Relaxed structures: P63/mmc NbSe2(0001) on F-43m YNiSb(110)

11 cells of NbSe2(0001) on 4 of YNiSb(110), with [5-4-10] along [1-10]; the film is strained by +2.5% and −3.9% in the plane and +0.7% along its normal. The learned potential PET-MAD placed the film on the substrate, for up to three pairs of terminations. DFT then relaxed up to 6 Å on each side of the interface, with the rest of the substrate held and the rest of the film rigid, and the same atoms of each slab alone.

The interface (22 Nb, 40 Ni, 40 Sb, 44 Se and 40 Y atoms), relaxed in r2SCAN+rVV10:
186
Lattice="8.9265 0 0 0 12.624 0 0 0 46.08" pbc="T T F"
Sb 2.232 0.065 6.902
Sb 6.695 0.065 6.902
Sb 2.232 6.377 6.902
Sb 6.695 6.377 6.902
Y 2.229 3.201 6.963
Y 6.692 3.201 6.963
Y 2.229 9.513 6.963
Y 6.692 9.513 6.963
Ni 4.46 1.512 7.154
Ni 8.923 1.512 7.154
Ni 4.46 7.824 7.154
Ni 8.923 7.824 7.154
Sb 4.461 3.168 9.189
Sb 8.924 3.168 9.189
Ni 2.231 4.711 9.205
Ni 6.695 4.711 9.205
Y 0.001 6.306 9.212
Y 4.464 6.306 9.212
Sb 4.461 9.48 9.189
Sb 8.924 9.48 9.189
Ni 2.231 11.023 9.205
Ni 6.695 11.023 9.205
Y 0.001 12.618 9.212
Y 4.464 12.618 9.212
Sb 2.232 0 11.438
Sb 6.695 0 11.438
Ni 0 1.578 11.438
Ni 4.463 1.578 11.438
Y 2.232 3.156 11.438
Y 6.695 3.156 11.438
Sb 2.232 6.312 11.438
Sb 6.695 6.312 11.438
Ni 0 7.89 11.438
Ni 4.463 7.89 11.438
Y 2.232 9.468 11.438
Y 6.695 9.468 11.438
Y 0 0 13.67
Y 4.463 0 13.67
Sb 0 3.156 13.67
Sb 4.463 3.156 13.67
Ni 2.232 4.734 13.67
Ni 6.695 4.734 13.67
Y 0 6.312 13.67
Y 4.463 6.312 13.67
Sb 0 9.468 13.67
Sb 4.463 9.468 13.67
Ni 2.232 11.046 13.67
Ni 6.695 11.046 13.67
Sb 2.232 0 15.901
Sb 6.695 0 15.901
Ni 0 1.578 15.901
Ni 4.463 1.578 15.901
Y 2.232 3.156 15.901
Y 6.695 3.156 15.901
Sb 2.232 6.312 15.901
Sb 6.695 6.312 15.901
Ni 0 7.89 15.901
Ni 4.463 7.89 15.901
Y 2.232 9.468 15.901
Y 6.695 9.468 15.901
Y 0 0 18.133
Y 4.463 0 18.133
Sb 0 3.156 18.133
Sb 4.463 3.156 18.133
Ni 2.232 4.734 18.133
Ni 6.695 4.734 18.133
Y 0 6.312 18.133
Y 4.463 6.312 18.133
Sb 0 9.468 18.133
Sb 4.463 9.468 18.133
Ni 2.232 11.046 18.133
Ni 6.695 11.046 18.133
Sb 2.232 0 20.365
Sb 6.695 0 20.365
Ni 0 1.578 20.365
Ni 4.463 1.578 20.365
Y 2.232 3.156 20.365
Y 6.695 3.156 20.365
Sb 2.232 6.312 20.365
Sb 6.695 6.312 20.365
Ni 0 7.89 20.365
Ni 4.463 7.89 20.365
Y 2.232 9.468 20.365
Y 6.695 9.468 20.365
Sb 4.463 9.465 22.544
Y 0.017 0.008 22.626
Sb 0.003 3.155 22.576
Sb 4.474 3.154 22.573
Ni 2.221 4.74 22.565
Ni 6.699 4.73 22.589
Y 4.463 6.296 22.598
Y 8.913 6.315 22.614
Sb 8.914 9.474 22.559
Ni 2.236 11.077 22.556
Ni 6.702 11.075 22.574
Y 4.462 0.002 22.652
Ni 4.448 7.861 24.749
Y 6.668 9.439 24.747
Y 2.218 9.454 24.718
Y 6.69 3.131 24.793
Y 2.272 3.153 24.766
Sb 2.185 6.339 24.842
Ni 4.485 1.533 24.931
Ni 0.024 1.594 24.87
Sb 6.704 6.314 24.907
Ni 8.898 7.885 24.881
Sb 6.75 12.61 24.916
Sb 2.226 0.034 24.959
Sb 0.046 3.391 26.776
Sb 4.412 9.548 26.8
Sb 0 9.711 26.823
Sb 4.458 3.379 26.937
Ni 2.2 4.803 26.913
Ni 2.201 10.967 26.85
Ni 6.751 4.699 27.001
Ni 6.675 10.894 27.02
Y 4.389 6.472 27.132
Y 4.663 0.004 27.265
Y 8.786 0.278 27.421
Y 8.879 6.488 27.378
Se 1.988 5.784 29.279
Se 6.72 1.226 29.436
Se 1.059 2.32 29.53
Se 7.443 4.783 29.459
Se 6.038 10.552 29.524
Se 8.407 8.235 29.597
Se 3.418 0.12 29.688
Se 4.335 3.498 29.692
Se 5.209 7.139 29.662
Se 2.708 9.351 29.662
Se 0.339 11.544 29.771
Nb 0.542 4.32 31.086
Nb 6.315 3.125 31.208
Nb 3.782 5.518 31.188
Nb 1.43 7.727 31.2
Nb 8.606 0.92 31.26
Nb 2.97 2.057 31.321
Nb 7.128 6.677 31.279
Nb 4.667 9.056 31.284
Nb 7.834 10.082 31.337
Nb 5.434 12.37 31.273
Nb 2.267 11.203 31.423
Se 7.599 4.698 32.826
Se 1.87 5.787 32.81
Se 6.738 1.278 32.938
Se 1.021 2.474 32.88
Se 4.368 3.613 32.884
Se 5.156 7.011 32.881
Se 8.458 8.146 32.931
Se 3.538 0.181 32.996
Se 2.716 9.213 32.965
Se 5.96 10.502 32.986
Se 0.27 11.625 32.976
Se 1.558 0.475 35.926
Se 4.804 1.623 35.926
Se 8.05 2.77 35.926
Se 2.37 3.918 35.926
Se 5.616 5.066 35.926
Se 8.862 6.213 35.926
Se 3.181 7.361 35.926
Se 6.427 8.509 35.926
Se 0.747 9.656 35.926
Se 3.993 10.804 35.926
Se 7.239 11.951 35.926
Nb 8.564 0.847 37.581
Nb 2.884 1.995 37.581
Nb 6.13 3.142 37.581
Nb 0.449 4.29 37.581
Nb 3.695 5.438 37.581
Nb 6.941 6.585 37.581
Nb 1.261 7.733 37.581
Nb 4.507 8.881 37.581
Nb 7.753 10.028 37.581
Nb 2.072 11.176 37.581
Nb 5.318 12.324 37.581
Se 1.559 0.472 39.258
Se 4.805 1.619 39.258
Se 8.051 2.767 39.258
Se 2.371 3.914 39.258
Se 5.617 5.062 39.258
Se 8.863 6.21 39.258
Se 3.182 7.357 39.258
Se 6.428 8.505 39.258
Se 0.748 9.653 39.258
Se 3.994 10.8 39.258
Se 7.24 11.948 39.258

The strained slab of P63/mmc NbSe2(0001) alone (22 Nb and 44 Se atoms), relaxed in r2SCAN+rVV10:
66
Lattice="8.9265 0 0 0 12.624 0 0 0 23.04" pbc="T T F"
Se 6.765 1.323 6.638
Se 1.073 2.42 6.621
Se 4.334 3.616 6.598
Se 7.611 4.732 6.648
Se 1.891 5.916 6.621
Se 5.141 7.043 6.638
Se 2.705 9.344 6.569
Se 5.953 10.468 6.635
Se 0.299 11.616 6.595
Se 3.525 0.173 6.661
Se 8.393 8.196 6.66
Nb 8.668 0.815 8.303
Nb 2.997 2.169 8.307
Nb 6.224 3.26 8.308
Nb 0.672 4.353 8.305
Nb 3.804 5.484 8.306
Nb 7.028 6.65 8.306
Nb 1.437 7.843 8.308
Nb 4.535 8.992 8.306
Nb 7.889 10.168 8.306
Nb 2.24 11.23 8.308
Nb 5.479 12.385 8.306
Se 3.524 0.173 9.937
Se 8.391 8.197 9.938
Se 6.764 1.322 9.956
Se 1.069 2.418 9.971
Se 4.332 3.614 9.999
Se 7.61 4.731 9.95
Se 1.888 5.916 9.975
Se 5.138 7.043 9.959
Se 2.703 9.343 10.027
Se 5.95 10.466 9.962
Se 0.298 11.618 10
Se 1.546 0.504 12.995
Se 4.792 1.652 12.995
Se 8.038 2.799 12.995
Se 2.358 3.947 12.995
Se 5.604 5.095 12.995
Se 8.85 6.242 12.995
Se 3.169 7.39 12.995
Se 6.415 8.537 12.995
Se 0.735 9.685 12.995
Se 3.981 10.833 12.995
Se 7.227 11.98 12.995
Nb 8.552 0.876 14.65
Nb 2.872 2.024 14.65
Nb 6.118 3.171 14.65
Nb 0.437 4.319 14.65
Nb 3.683 5.467 14.65
Nb 6.929 6.614 14.65
Nb 1.249 7.762 14.65
Nb 4.495 8.91 14.65
Nb 7.741 10.057 14.65
Nb 2.06 11.205 14.65
Nb 5.306 12.352 14.65
Se 1.547 0.5 16.327
Se 4.793 1.648 16.327
Se 8.039 2.796 16.327
Se 2.359 3.943 16.327
Se 5.605 5.091 16.327
Se 8.851 6.239 16.327
Se 3.17 7.386 16.327
Se 6.416 8.534 16.327
Se 0.736 9.682 16.327
Se 3.982 10.829 16.327
Se 7.228 11.977 16.327
